Relaxed point defects in MgHg4Te5 (I-4)

Each is one defect in a periodic cell, named by the atoms that it adds and removes. Nearby atoms may have rearranged, and its site needn't be the most stable one. Unless it was free, the lattice is the bulk crystal's, which may come from another functional.

Hg in place of one Te atom (Hg21Mg5Te24, charge -4), relaxed in r2SCAN+rVV10:
50
Lattice="0 10.288 0 -10.288 0 0 -5.144 5.144 16.271" pbc="T T T"
Hg -4.171 8.277 0.068
Hg -6.189 2.109 0.211
Hg -8.681 5.732 0.671
Te -8.205 0.633 1.602
Te -3.998 3.245 1.552
Te -2.1 9.325 1.648
Te -6.15 7.027 1.685
Hg -8.998 3.369 2.259
Hg -10.268 7.359 2.363
Hg -1.286 4.727 2.457
Hg -3.03 1.214 3.237
Mg -5.031 5.096 3.369
Hg -7.021 9.036 3.472
Te -2.907 6.284 4.744
Te -11.099 2.052 4.82
Te -7.23 4.102 4.784
Te -5.012 10.299 4.978
Te -9.261 8.294 5.056
Hg -2.124 4.054 6.269
Hg -6.251 2.09 6.439
Hg -8.212 6.096 6.478
Hg -4.2 7.96 6.515
Mg -10.383 10.329 6.552
Te -4.149 3.142 8.111
Te -10.372 5.138 8.091
Te -12.423 9.297 8.124
Te -8.285 11.279 8.134
Te -6.256 7.208 8.264
Mg -5.129 5.16 9.737
Hg -11.251 7.28 9.702
Hg -9.395 13.35 9.714
Hg -3.215 11.336 9.787
Hg -7.245 9.328 9.924
Te -7.209 4.1 11.232
Te -13.387 6.2 11.299
Te -11.415 12.358 11.416
Te -9.299 8.208 11.509
Te -5.162 10.267 11.53
Mg -10.436 10.275 12.992
Hg -12.483 4.189 13.111
Hg -8.143 6 13.093
Hg -6.288 12.451 13.112
Hg -14.394 8.058 13.199
Te -8.464 11.375 14.554
Te -10.344 5.193 14.664
Te -12.365 9.294 14.708
Te -14.424 13.276 14.705
Te -6.244 7.165 14.761
Hg -6.06 10.065 15.832
Mg -5.198 15.339 16.223

Hg in place of one Te atom (Hg21Mg5Te24, charge -1, atomic moments summing to 0.6 μB), relaxed in r2SCAN+rVV10:
50
Lattice="0 10.288 0 -10.288 0 0 -5.144 5.144 16.271" pbc="T T T"
Hg -7.962 6.14 0.008
Hg -4.094 8.115 0.056
Hg -2.08 4.04 0.185
Te -4.32 3.02 1.491
Te -10.227 5.248 1.609
Te -1.999 9.325 1.571
Te -6.135 7.3 1.792
Hg -8.456 9.377 1.938
Hg -7.133 1.738 2.688
Hg -3.167 1.121 3.211
Mg -5.079 5.108 3.157
Hg -11.287 7.334 3.353
Hg -9.302 3.543 3.58
Te -5.287 10.186 4.635
Te -3.097 6.165 4.834
Te -9.081 8.368 4.783
Te -11.274 2.023 4.857
Te -7.025 4.284 5.055
Hg -4.122 8.338 6.403
Mg -10.216 10.257 6.449
Hg -6.019 12.194 6.415
Hg -2.05 4.122 6.481
Hg -8.234 6.398 6.58
Te -10.268 5.167 8.123
Te -12.277 9.264 8.051
Te -8.202 11.32 8.068
Te -4.104 3.099 8.158
Te -6.069 7.228 8.191
Hg -9.224 3.084 9.738
Hg -13.33 11.285 9.733
Mg -5.138 5.128 9.776
Hg -11.368 7.189 9.781
Hg -7.262 9.26 9.757
Te -5.127 10.249 11.34
Te -7.184 4.14 11.395
Te -13.399 6.119 11.41
Te -9.273 8.203 11.437
Te -11.231 12.222 11.391
Hg -6.189 12.29 12.983
Hg -12.22 14.329 12.992
Hg -8.199 6.176 13.139
Hg -14.355 8.284 13.052
Mg -10.273 10.211 13.09
Te -14.353 13.25 14.566
Te -10.286 5.108 14.731
Te -12.254 9.102 14.721
Te -8.199 11.218 14.651
Te -6.067 7.159 14.755
Hg -12.545 6.419 16.09
Mg -15.304 15.294 16.2

Hg in place of one Te atom (Hg21Mg5Te24, charge -3, atomic moments summing to 0.6 μB), relaxed in r2SCAN+rVV10:
50
Lattice="0 10.288 0 -10.288 0 0 -5.144 5.144 16.271" pbc="T T T"
Hg -6.066 2.272 0.052
Hg -4.194 8.127 0.057
Hg -9.029 6.053 0.586
Te -8.172 0.914 1.535
Te -3.879 3.328 1.503
Te -6.32 7.017 1.579
Te -2.115 9.343 1.598
Hg -1.148 4.687 2.472
Hg -10.484 7.38 2.628
Hg -9.29 3.055 3.055
Hg -3.11 1.21 3.163
Mg -5.058 5.156 3.248
Hg -7.075 9.166 3.23
Te -2.924 6.281 4.676
Te -7.167 4.117 4.784
Te -5.076 10.3 4.866
Te -11.296 1.892 5.009
Te -9.168 8.344 5.033
Hg -2.133 4.134 6.3
Hg -4.126 8.071 6.425
Hg -6.203 2.054 6.452
Hg -8.193 6.136 6.472
Mg -10.339 10.225 6.662
Te -4.136 3.133 8.119
Te -10.323 5.11 8.056
Te -8.232 11.262 8.14
Te -6.169 7.183 8.191
Te -12.426 9.252 8.173
Hg -11.284 7.179 9.72
Hg -9.329 13.333 9.709
Mg -5.143 5.136 9.753
Hg -3.169 11.346 9.809
Hg -7.169 9.244 9.868
Te -7.221 4.112 11.277
Te -13.378 6.136 11.324
Te -9.319 8.257 11.446
Te -11.343 12.347 11.426
Te -5.159 10.306 11.512
Hg -8.311 6.082 13.01
Hg -14.269 8.165 13.102
Mg -10.382 10.286 13.055
Hg -6.299 12.457 13.127
Hg -12.407 14.431 13.115
Te -6.166 7.061 14.545
Te -8.321 11.23 14.645
Te -10.326 5.159 14.729
Te -12.398 9.437 14.742
Te -14.438 13.345 14.7
Hg -5.984 9.666 15.836
Mg -5.177 15.408 16.245

One interstitial Mg atom (Hg40Mg11Te50, charge +2), relaxed in r2SCAN+rVV10:
101
Lattice="-10.288 10.288 6.5084 5.144 15.432 3.2542 -10.288 0 -13.0168" pbc="T T T"
Hg -11.008 7.396 -10.03
Mg -5.146 15.425 -9.76
Hg -9.225 3.082 -9.736
Hg -7.23 9.344 -9.723
Te -7.143 4.108 -8.154
Te -13.385 6.177 -8.197
Te -7.187 14.428 -8.183
Te -9.25 8.246 -8.06
Te -5.125 10.276 -8.11
Te -11.285 12.349 -8.095
Hg -16.422 12.404 -6.561
Hg -6.201 12.363 -6.553
Hg -6.118 2.037 -6.499
Hg -8.195 6.107 -6.5
Hg -14.382 8.346 -6.509
Mg -10.297 10.301 -6.507
Hg -12.35 14.405 -6.47
Hg -8.203 16.482 -6.549
Hg -4.115 8.219 -6.442
Te -18.528 11.344 -4.962
Te -10.293 5.174 -4.871
Te -12.3 9.262 -4.891
Te -8.255 11.312 -4.918
Te -14.427 13.418 -4.852
Te -10.253 15.441 -4.901
Te -6.14 17.442 -4.878
Te -12.332 19.564 -4.935
Te -4.117 3.116 -4.843
Te -6.173 7.183 -4.843
Te -4.167 13.355 -4.84
Te -16.48 17.489 -4.788
Hg -3.043 1.04 -3.255
Mg -5.138 5.152 -3.258
Hg -7.206 9.287 -3.267
Hg -13.349 11.337 -3.303
Hg -9.295 13.354 -3.262
Mg -5.138 15.418 -3.251
Hg -7.108 19.523 -3.285
Mg -10.279 20.587 -3.25
Hg -13.447 21.656 -3.259
Hg -11.303 7.218 -3.195
Hg -3.026 11.319 -3.214
Mg -15.412 15.447 -3.24
Hg -11.332 17.409 -3.243
Te -7.195 4.13 -1.699
Te -3.094 6.178 -1.685
Te -7.191 14.416 -1.682
Te -3.094 16.434 -1.684
Te -0.988 2.038 -1.596
Te -9.253 8.271 -1.596
Te -15.365 10.272 -1.619
Te -5.14 10.304 -1.643
Te -11.303 12.301 -1.605
Te -1.008 12.349 -1.563
Te -13.403 16.466 -1.624
Te -9.251 18.537 -1.565
Te -11.296 22.636 -1.558
Hg -2.123 4.112 -0.066
Hg -4.155 8.2 -0.051
Hg -4.115 18.487 -0.073
Hg -8.169 6.173 -0.049
Mg -10.274 10.284 0.013
Mg -0.04 10.284 0.016
Hg -6.165 12.357 -0.018
Hg -12.376 14.367 -0.042
Hg -2.083 14.431 0.026
Mg -10.274 20.58 0.076
Hg -12.51 25.011 0.243
Hg -8.059 16.184 0.279
Te -0.038 5.088 1.614
Te -6.167 7.206 1.641
Te -12.306 9.28 1.611
Te -2.118 9.331 1.589
Te 1.997 11.313 1.61
Te -8.269 11.37 1.591
Te -10.363 15.464 1.635
Te 0.004 15.463 1.606
Te -12.322 19.578 1.622
Te -8.245 21.605 1.627
Te -4.148 13.417 1.651
Te -6.11 17.55 1.701
Mg -5.15 5.164 3.185
Hg -7.236 9.311 3.178
Hg 1.004 13.41 3.232
Hg -0.993 17.553 3.207
Hg -3.075 11.396 3.301
Hg -9.278 13.434 3.262
Mg -5.1 15.472 3.254
Hg -11.264 17.578 3.301
Hg -7.224 19.615 3.33
Hg -9.247 23.629 3.315
Te -5.174 10.303 4.845
Te -7.159 14.459 4.828
Te -3.039 16.439 4.845
Te 1.018 18.554 4.898
Te -5.118 20.66 4.88
Te -9.243 18.541 4.973
Hg -4.43 18.366 6.276
Hg -8.221 16.406 6.563
Hg -6.209 22.665 6.566
Te -4.114 23.717 8.138

Hg in place of one Te atom (Hg41Mg10Te49, charge +2), relaxed in r2SCAN+rVV10:
100
Lattice="-10.288 10.288 6.5084 5.144 15.432 3.2542 -10.288 0 -13.0168" pbc="T T T"
Hg -10.286 5.144 -11.389
Hg -7.214 9.408 -9.785
Mg -5.186 15.435 -9.737
Hg -9.077 2.707 -9.473
Hg -11.507 7.567 -9.479
Te -7.175 14.35 -8.168
Te -7.167 4.18 -8.122
Te -13.429 6.103 -8.141
Te -9.201 8.216 -8.108
Te -5.128 10.279 -8.135
Te -11.291 12.292 -8.103
Hg -12.315 14.414 -6.551
Hg -6.155 2.057 -6.485
Hg -14.424 8.239 -6.498
Hg -4.114 8.203 -6.511
Mg -10.26 10.252 -6.514
Hg -16.302 12.332 -6.486
Hg -6.148 12.309 -6.467
Hg -8.228 16.331 -6.529
Hg -8.26 6.148 -6.38
Te -18.51 11.308 -4.982
Te -12.318 9.257 -4.931
Te -8.261 11.296 -4.906
Te -4.128 13.418 -4.853
Te -10.299 15.434 -4.87
Te -12.331 19.564 -4.916
Te -4.132 3.128 -4.841
Te -10.297 5.131 -4.779
Te -6.151 7.193 -4.84
Te -14.343 13.394 -4.834
Te -16.464 17.496 -4.786
Te -6.234 17.483 -4.843
Hg -3.089 1.02 -3.27
Hg -9.259 13.367 -3.258
Mg -15.435 15.395 -3.28
Mg -5.167 15.442 -3.257
Hg -11.338 17.507 -3.254
Hg -13.368 21.607 -3.27
Mg -5.127 5.171 -3.238
Hg -11.347 7.252 -3.205
Hg -7.236 9.265 -3.245
Hg -13.343 11.265 -3.239
Hg -3.055 11.355 -3.247
Hg -7.184 19.576 -3.151
Te -5.148 10.307 -1.654
Te -7.18 14.41 -1.659
Te -13.425 16.442 -1.677
Te -3.122 16.449 -1.664
Te -0.964 2.034 -1.637
Te -7.158 4.138 -1.645
Te -3.1 6.241 -1.639
Te -9.282 8.258 -1.581
Te -15.448 10.296 -1.64
Te -11.289 12.303 -1.612
Te -1.012 12.32 -1.57
Te -9.297 18.546 -1.601
Te -11.31 22.615 -1.611
Hg -2.441 3.929 -0.282
Hg -12.41 14.365 -0.067
Hg -8.277 6.139 -0.021
Hg -4.266 8.255 0.032
Mg -10.281 10.297 0.016
Mg 0.013 10.281 0.017
Hg -6.147 12.359 -0.003
Hg -2.061 14.43 -0.009
Hg -8.157 16.49 -0.037
Mg -10.309 20.579 0.003
Hg -12.367 24.691 -0.016
Hg -4.091 18.454 0.063
Te -10.303 15.44 1.516
Te -12.334 9.287 1.588
Te -2.078 9.278 1.551
Te -8.241 11.319 1.595
Te 2.02 11.362 1.567
Te -0.009 15.464 1.632
Te -12.349 19.58 1.602
Te -8.291 21.609 1.61
Te -6.239 7.177 1.672
Te -4.121 13.408 1.651
Te -6.165 17.462 1.696
Hg -9.276 13.434 3.142
Hg -11.323 17.453 3.138
Mg -5.175 5.164 3.23
Hg -7.222 19.589 3.236
Hg -7.273 9.279 3.267
Hg -3.073 11.35 3.253
Hg 0.978 13.394 3.251
Mg -5.168 15.399 3.274
Hg -1.064 17.503 3.276
Hg -9.297 23.674 3.269
Te -5.145 10.265 4.844
Te -7.201 14.336 4.87
Te -3.138 16.444 4.867
Te -9.338 18.545 4.867
Te -5.171 20.563 4.897
Te 1.003 18.505 4.972
Hg -7.872 16.646 6.228
Hg -4.128 18.506 6.529
Hg -6.148 22.676 6.481
Te -4.156 23.703 8.187

One Hg vacancy (Hg39Mg10Te50, charge -2), relaxed in r2SCAN+rVV10:
99
Lattice="-10.288 10.288 6.5084 5.144 15.432 3.2542 -10.288 0 -13.0168" pbc="T T T"
Te -10.215 5.152 -11.401
Hg -9.255 2.884 -9.927
Hg -11.314 7.182 -9.793
Hg -7.208 9.224 -9.774
Te -7.203 4.093 -8.233
Te -13.421 6.201 -8.156
Te -5.132 10.297 -8.158
Te -7.156 14.419 -8.179
Te -9.285 8.248 -8.097
Te -11.341 12.343 -8.074
Te -15.592 10.585 -7.909
Hg -6.163 2.041 -6.59
Hg -8.197 6.115 -6.56
Hg -14.479 8.38 -6.647
Hg -4.122 8.214 -6.541
Mg -10.315 10.293 -6.502
Hg -6.169 12.352 -6.498
Hg -8.21 16.451 -6.518
Mg -10.285 20.568 -6.503
Mg -20.487 10.327 -6.445
Hg -12.507 14.339 -6.322
Te -18.299 11.409 -5.145
Te -14.718 13.292 -5.053
Te -4.146 3.092 -4.862
Te -10.279 5.149 -4.874
Te -6.154 7.165 -4.865
Te -12.379 9.33 -4.914
Te -8.261 11.302 -4.9
Te -4.119 13.409 -4.856
Te -10.3 15.42 -4.903
Te -6.144 17.48 -4.868
Te -12.335 19.573 -4.907
Te -16.457 17.419 -4.85
Mg -5.139 5.133 -3.254
Hg -11.355 7.266 -3.31
Hg -7.194 9.259 -3.252
Hg -3.063 11.314 -3.259
Hg -13.464 11.516 -3.345
Mg -15.378 15.332 -3.307
Mg -5.15 15.44 -3.251
Hg -11.311 17.499 -3.274
Hg -7.201 19.585 -3.274
Hg -3.014 1.062 -3.225
Hg -9.271 13.385 -3.232
Hg -13.316 21.674 -3.244
Te -15.467 10.261 -1.706
Te -13.388 16.415 -1.665
Te -3.103 16.451 -1.657
Te -7.177 4.134 -1.637
Te -3.105 6.136 -1.645
Te -9.281 8.243 -1.611
Te -5.141 10.303 -1.62
Te -11.33 12.298 -1.62
Te -1.001 12.316 -1.589
Te -7.169 14.411 -1.64
Te -9.265 18.544 -1.609
Te -11.259 22.641 -1.588
Hg -12.506 24.803 -0.153
Hg -1.982 4.103 0.018
Hg -8.226 6.183 0.029
Hg -4.1 8.223 -0.001
Mg -10.29 10.279 -0.004
Mg 0.001 10.278 0.029
Hg -12.34 14.379 0.012
Hg -2.109 14.393 0.019
Hg -8.234 16.46 0.007
Hg -4.13 18.496 0.024
Mg -10.286 20.581 -0.007
Hg -6.19 12.35 0.075
Te -12.328 9.269 1.602
Te -2.053 9.303 1.637
Te -8.28 11.284 1.626
Te 2.04 11.306 1.616
Te 0.011 15.435 1.609
Te -12.32 19.548 1.59
Te -8.252 21.593 1.6
Te -6.148 7.196 1.674
Te -4.127 13.373 1.704
Te -10.272 15.402 1.653
Te -6.163 17.439 1.689
Hg -9.282 23.7 3.226
Hg -7.009 9.34 3.324
Hg 0.981 13.361 3.29
Hg -9.039 13.475 3.336
Mg -5.214 15.383 3.329
Hg -11.309 17.488 3.26
Hg -1.036 17.475 3.277
Hg -7.222 19.553 3.262
Hg -3.208 11.21 3.408
Te -11.218 12.336 4.893
Te -3.102 16.399 4.867
Te -9.27 18.516 4.937
Te 1.031 18.551 4.898
Te -5.146 20.562 4.906
Te -6.986 14.144 5.055
Hg -8.116 16.318 6.33
Hg -4.123 18.447 6.52
Hg -6.135 22.661 6.545
Te -4.084 23.73 8.147
